Relaxed point defects in HfTi3N4 (Pm-3m)

Each is one defect in a periodic cell, named by the atoms that it adds and removes. Nearby atoms may have rearranged, and its site needn't be the most stable one. Unless it was free, the lattice is the bulk crystal's, which may come from another functional.

One interstitial S atom (Hf8N32STi24), relaxed in r2SCAN with the lattice free:
65
Lattice="8.7447 -0.0018 0.0018 -0.0018 8.7447 0.0018 8.7447 8.7447 8.7483" pbc="T T T"
Hf 0.011 0.009 0.006
Hf 4.365 4.363 0.021
S 2.461 2.458 1.926
Ti 8.581 2.265 2.119
Ti 2.267 8.578 2.119
N 8.619 8.617 2.139
N 6.654 2.215 2.169
N 4.438 4.435 2.192
N 8.766 4.406 2.191
Ti 6.591 4.464 2.18
Ti 10.9 4.704 2.233
Ti 8.658 6.54 2.185
Ti 4.466 6.589 2.18
N 6.567 6.564 2.183
N 2.217 6.651 2.169
Ti 6.542 8.656 2.185
N 4.409 8.763 2.191
Ti 4.707 10.897 2.233
N 10.257 10.254 2.876
Hf 8.837 8.834 4.296
Hf 4.391 4.388 4.353
N 6.575 4.408 4.385
Hf 8.756 4.376 4.377
N 10.942 4.406 4.367
N 4.411 6.572 4.385
Ti 6.597 6.595 4.405
N 8.757 6.606 4.376
Hf 4.379 8.753 4.377
N 6.609 8.755 4.376
N 4.409 10.939 4.367
Ti 10.947 6.54 4.475
N 10.994 8.617 4.513
Ti 6.542 10.945 4.475
N 8.619 10.992 4.513
Ti 11.012 11.009 4.554
Ti 8.728 6.595 6.536
Ti 6.597 8.725 6.536
N 8.757 8.755 6.524
Ti 13.211 10.948 6.543
N 10.962 10.96 6.481
Ti 10.951 13.208 6.543
N 6.579 6.576 6.554
N 10.95 6.564 6.566
Ti 13.172 6.562 6.568
Ti 10.947 8.656 6.591
N 13.155 8.743 6.56
N 6.567 10.947 6.566
Ti 8.658 10.945 6.591
N 13.141 13.139 6.567
Ti 6.565 13.17 6.568
N 8.746 13.153 6.56
Ti 10.9 10.897 8.426
N 15.319 8.743 8.724
N 10.942 8.763 8.724
Hf 13.136 8.775 8.744
N 8.766 10.939 8.724
N 13.182 10.936 8.697
Ti 15.336 10.948 8.669
Hf 8.778 13.133 8.744
N 15.312 13.139 8.738
N 10.938 13.18 8.697
N 8.746 15.317 8.724
Ti 10.951 15.333 8.669
N 13.141 15.31 8.738
Ti 15.309 15.307 8.709
